Relaxed structures from a DFT study of Bi on Si's site at the coherent twin boundary on (111) in SiC (F-43m)

They can include metastable forms and reference structures, such as a clean host or a free molecule. Learned potentials proposed many of the starting structures, and made any amorphous part.

A guest at one site (BiC168Si167, charge +1), relaxed in r2SCAN:
336
Lattice="9.2414 -5.3355 0 0 10.671 0 0 0 35.2273" pbc="T T T"
C 4.621 -2.667 1.881
C 7.702 -2.669 1.881
C 3.079 0 1.881
C 6.161 0 1.882
C 1.54 2.667 1.881
C 4.621 2.668 1.881
C 7.702 2.669 1.881
C 0 5.336 1.881
C 3.08 5.336 1.882
C 6.162 5.336 1.881
C 1.54 8.005 1.881
C 0 0 2.136
Si 6.158 -3.555 2.521
Si 4.626 -0.892 2.522
Si 7.701 -0.883 2.522
Si 3.083 1.78 2.521
Si 6.156 1.776 2.522
Si 4.616 4.444 2.522
Si 1.54 4.452 2.522
Si 0 7.112 2.521
Si 3.085 7.112 2.522
Si 1.579 -0.911 2.58
Si 0 1.823 2.58
Si 7.663 4.424 2.58
C 6.162 -3.557 4.402
C 1.555 -0.898 4.441
C 4.622 -0.891 4.404
C 7.702 -0.887 4.404
C 0 1.796 4.441
C 3.079 1.778 4.402
C 6.159 1.779 4.404
C 1.539 4.449 4.404
C 4.619 4.445 4.404
C 7.686 4.438 4.441
C 0 7.116 4.402
C 3.083 7.114 4.404
Si 6.163 -1.778 5.039
Si 4.62 0.888 5.039
Si 7.7 0.891 5.039
Si 3.078 3.558 5.039
Si 1.541 6.227 5.039
Si 4.621 6.223 5.039
Si 7.696 -4.443 5.053
Si 3.093 -1.785 5.057
Si 1.545 0.892 5.053
Si 0 3.571 5.057
Si 6.149 3.55 5.057
Si 0 8.887 5.053
C 7.7 -4.445 6.927
C 3.086 -1.782 6.93
C 6.162 -1.778 6.918
C 1.542 0.89 6.927
C 4.62 0.889 6.918
C 7.701 0.891 6.918
C 0 3.564 6.93
C 3.079 3.557 6.918
C 6.155 3.554 6.93
C 1.54 6.226 6.918
C 4.621 6.224 6.918
C 0 8.891 6.927
Si 4.625 -2.67 7.562
Si 7.701 -2.665 7.562
Si 0 0 7.562
Si 3.082 -0.001 7.562
Si 6.161 0 7.557
Si 1.54 2.671 7.562
Si 4.617 2.666 7.562
Si 7.699 2.667 7.562
Si 0 5.341 7.562
Si 3.08 5.336 7.557
Si 6.159 5.335 7.562
Si 1.542 8.003 7.562
C 4.623 -2.669 9.446
C 7.701 -2.667 9.446
C 0 0 9.446
C 3.081 0 9.446
C 6.161 0 9.443
C 1.54 2.669 9.446
C 4.618 2.667 9.446
C 7.7 2.668 9.446
C 0 5.338 9.446
C 3.08 5.336 9.443
C 6.16 5.335 9.446
C 1.541 8.003 9.446
Si 7.701 -4.446 10.075
Si 3.081 -1.779 10.075
Si 6.161 -1.778 10.075
Si 1.54 0.89 10.075
Si 4.62 0.889 10.075
Si 7.7 0.89 10.075
Si 0 3.559 10.075
Si 3.08 3.558 10.075
Si 6.16 3.557 10.075
Si 1.541 6.225 10.075
Si 4.62 6.225 10.075
Si 0 8.893 10.075
C 7.701 -4.446 11.955
C 3.081 -1.778 11.955
C 6.161 -1.778 11.955
C 1.54 0.89 11.955
C 4.621 0.889 11.955
C 7.701 0.89 11.955
C 0 3.558 11.955
C 3.08 3.558 11.955
C 6.16 3.557 11.955
C 1.54 6.225 11.955
C 4.62 6.225 11.955
C 0 8.893 11.955
Si 6.161 -3.557 12.585
Si 1.54 -0.889 12.585
Si 4.621 -0.889 12.585
Si 7.701 -0.889 12.585
Si 0 1.779 12.585
Si 3.08 1.779 12.585
Si 6.161 1.779 12.585
Si 1.54 4.447 12.585
Si 4.62 4.447 12.585
Si 7.701 4.447 12.585
Si 0 7.114 12.585
Si 3.08 7.114 12.585
C 6.161 -3.557 14.467
C 1.54 -0.889 14.467
C 4.62 -0.889 14.467
C 7.701 -0.889 14.467
C 0 1.779 14.467
C 3.08 1.779 14.467
C 6.161 1.779 14.467
C 1.54 4.447 14.467
C 4.62 4.447 14.467
C 7.701 4.447 14.467
C 0 7.114 14.467
C 3.08 7.114 14.467
Si 4.62 -2.667 15.095
Si 7.701 -2.667 15.095
Si 0 0 15.095
Si 3.08 0 15.095
Si 6.161 0 15.095
Si 1.54 2.668 15.095
Si 4.62 2.668 15.095
Si 7.701 2.668 15.095
Si 0 5.336 15.095
Si 3.08 5.336 15.095
Si 6.161 5.336 15.095
Si 1.54 8.004 15.095
C 4.62 -2.667 16.979
C 7.701 -2.667 16.979
C 0 0 16.979
C 3.08 0 16.979
C 6.161 0 16.979
C 1.54 2.668 16.979
C 4.62 2.668 16.979
C 7.701 2.668 16.979
C 0 5.336 16.979
C 3.08 5.336 16.979
C 6.161 5.336 16.979
C 1.54 8.004 16.979
Si 7.701 -4.446 17.605
Si 3.08 -1.778 17.605
Si 6.161 -1.778 17.605
Si 1.54 0.89 17.605
Si 4.62 0.89 17.605
Si 7.701 0.89 17.605
Si 0 3.557 17.605
Si 3.08 3.557 17.605
Si 6.161 3.557 17.605
Si 1.54 6.225 17.605
Si 4.62 6.225 17.605
Si 0 8.893 17.605
C 7.701 -4.446 19.491
C 3.08 -1.778 19.491
C 6.161 -1.778 19.491
C 1.54 0.89 19.491
C 4.62 0.89 19.491
C 7.701 0.89 19.491
C 0 3.558 19.491
C 3.08 3.558 19.491
C 6.161 3.557 19.491
C 1.54 6.225 19.491
C 4.62 6.225 19.491
C 0 8.893 19.491
Si 6.161 -3.557 20.115
Si 1.54 -0.889 20.115
Si 4.62 -0.889 20.115
Si 7.701 -0.889 20.115
Si 0 1.779 20.115
Si 3.08 1.779 20.115
Si 6.161 1.779 20.115
Si 1.54 4.447 20.115
Si 4.62 4.447 20.115
Si 7.701 4.447 20.115
Si 0 7.114 20.115
Si 3.08 7.114 20.115
C 6.161 -3.556 22.003
C 1.54 -0.889 22.003
C 4.62 -0.889 22.003
C 7.701 -0.889 22.003
C 0 1.779 22.003
C 3.08 1.779 22.003
C 6.161 1.779 22.003
C 1.54 4.447 22.003
C 4.62 4.447 22.003
C 7.701 4.447 22.003
C 0 7.114 22.003
C 3.08 7.114 22.003
Si 4.62 -2.667 22.625
Si 7.701 -2.667 22.624
Si 0 0 22.625
Si 3.08 0.001 22.624
Si 6.161 0 22.625
Si 1.54 2.668 22.624
Si 4.62 2.668 22.625
Si 7.701 2.668 22.624
Si 0 5.336 22.625
Si 3.08 5.336 22.625
Si 6.161 5.336 22.624
Si 1.54 8.004 22.624
C 4.62 -2.667 24.514
C 7.701 -2.667 24.513
C 0 0 24.514
C 3.08 0.001 24.513
C 6.161 0 24.514
C 1.54 2.668 24.513
C 4.621 2.668 24.514
C 7.701 2.668 24.513
C 0 5.336 24.514
C 3.08 5.336 24.514
C 6.161 5.336 24.513
C 1.54 8.003 24.513
Si 7.701 -4.446 25.139
Si 3.079 -1.778 25.138
Si 6.161 -1.778 25.139
Si 1.54 0.89 25.139
Si 4.621 0.89 25.139
Si 7.701 0.889 25.139
Si 0 3.557 25.138
Si 3.08 3.558 25.139
Si 6.161 3.558 25.138
Si 1.54 6.225 25.139
Si 4.62 6.225 25.139
Si 0 8.893 25.139
C 7.701 -4.446 27.035
C 3.078 -1.777 27.033
C 6.16 -1.778 27.036
C 1.54 0.89 27.035
C 4.621 0.89 27.036
C 7.701 0.889 27.036
C 0 3.555 27.033
C 3.081 3.558 27.036
C 6.163 3.558 27.033
C 1.54 6.224 27.036
C 4.62 6.226 27.036
C 0 8.893 27.035
Si 4.617 -2.665 27.65
Si 4.624 2.67 27.65
Si 0 5.332 27.65
Si 7.701 -2.668 27.651
Si 0 0 27.651
Si 3.08 0 27.651
Si 6.161 0 27.655
Si 1.54 2.668 27.651
Si 7.701 2.668 27.651
Si 3.08 5.336 27.655
Si 6.161 5.336 27.651
Si 1.54 8.004 27.651
C 4.612 -2.663 29.54
C 7.699 -2.669 29.545
C 0 0 29.547
C 3.08 0.002 29.545
C 6.161 0 29.549
C 1.542 2.667 29.545
C 4.629 2.673 29.54
C 7.703 2.667 29.545
C 0 5.326 29.54
C 3.08 5.336 29.549
C 6.161 5.338 29.545
C 1.538 8.003 29.545
Si 6.149 -3.55 30.151
Si 1.541 -0.889 30.162
Si 4.618 -0.887 30.167
Si 7.7 -0.892 30.167
Si 0 1.779 30.162
Si 3.092 1.786 30.151
Si 6.164 1.78 30.167
Si 1.541 4.443 30.167
Si 4.623 4.449 30.167
Si 7.701 4.446 30.162
Si 0 7.101 30.151
Si 3.077 7.115 30.167
C 6.135 -3.542 32.036
C 3.106 1.794 32.036
C 0 7.084 32.036
C 1.538 -0.888 32.066
C 4.615 -0.883 32.064
C 7.699 -0.897 32.064
C 0 1.777 32.066
C 6.169 1.781 32.064
C 1.542 4.439 32.064
C 7.703 4.448 32.066
C 4.626 4.452 32.064
C 3.073 7.116 32.064
Si 7.664 -4.424 32.629
Si 1.578 0.911 32.629
Si 0 8.85 32.629
Si 3.08 -1.778 32.689
Si 6.151 -1.771 32.684
Si 4.632 0.894 32.684
Si 7.7 0.878 32.684
Si 0 3.557 32.689
Si 3.09 3.565 32.684
Si 6.161 3.557 32.689
Si 1.542 6.213 32.684
Si 4.61 6.23 32.684
C 7.497 -4.328 34.501
C 1.744 1.007 34.501
C 0 8.657 34.501
C 3.072 -1.773 34.587
C 6.133 -1.756 34.582
C 4.654 0.903 34.582
C 7.696 0.854 34.582
C 0 3.548 34.587
C 3.109 3.58 34.582
C 6.169 3.562 34.587
C 1.546 6.189 34.582
C 4.587 6.238 34.582
Si 4.613 -2.663 35.221
Si 7.663 -2.606 35.219
Bi 0 0 35.221
Si 3.152 0.003 35.219
Si 6.161 0 35.219
Si 7.667 2.605 35.219
Si 1.578 2.729 35.219
Si 4.629 2.673 35.221
Si 0 5.327 35.221
Si 3.08 5.336 35.219
Si 6.089 5.338 35.219
Si 1.574 7.94 35.219
